Relaxed surfaces of La4SnTe3 (Cmmm)

Miller indices refer to the conventional cell with roughly a = 9.3 Å, b = 13.2 Å, c = 4.6 Å. A slab's termination, or an adsorbate's site, needn't be the most stable one. Unless it was free, the lattice is the bulk crystal's, which may come from another functional.

A (010) slab (8 La, 2 Sn and 6 Te atoms), relaxed in r2SCAN with the first 8 atoms held:
16
Lattice="4.6253 0 0 0 9.2414 0 0 0 25.4991" pbc="T T F"
La 2.313 4.621 11.019
Te 0 2.31 11.084
Te 0 6.931 11.084
La 2.313 0 11.15
Sn 2.313 0 14.349
La 0 2.232 14.349
Te 2.313 4.621 14.349
La 0 7.009 14.349
Te 2.313 0 7.757
Sn 2.313 4.621 7.778
La 0 2.399 7.919
La 0 6.843 7.919
La 2.313 0 17.416
La 2.313 4.621 17.43
Te 0 2.327 17.769
Te 0 6.914 17.769

A (201) slab (16 La, 4 Sn and 12 Te atoms), relaxed in r2SCAN:
32
Lattice="9.2396 0 0 0.0127 9.2396 0 0 0 25.5573" pbc="T T F"
Te 1.148 1.146 7.755
Te 5.792 1.154 7.765
Te 1.162 5.79 7.765
Sn 5.803 5.795 7.783
La 8.046 8.035 8.049
La 3.519 3.514 8.063
La 8.042 3.528 8.059
La 3.539 8.037 8.059
La 5.733 1.198 11.141
La 1.206 5.732 11.141
La 5.74 5.732 11.091
La 1.195 1.193 11.165
Sn 3.466 3.462 11.174
Te 8.092 3.462 11.186
Te 3.473 8.087 11.186
Te 8.097 8.085 11.188
Sn 1.155 1.154 14.383
Te 5.77 1.153 14.371
La 3.427 3.422 14.393
La 8.128 3.417 14.416
Te 1.161 5.768 14.371
Te 5.777 5.769 14.369
La 3.428 8.123 14.416
La 8.134 8.123 14.467
La 1.102 1.101 17.494
La 5.819 1.087 17.498
La 1.095 5.817 17.498
La 5.828 5.82 17.509
Te 3.474 3.469 17.802
Te 8.069 3.461 17.792
Te 3.472 8.065 17.792
Sn 8.071 8.06 17.774
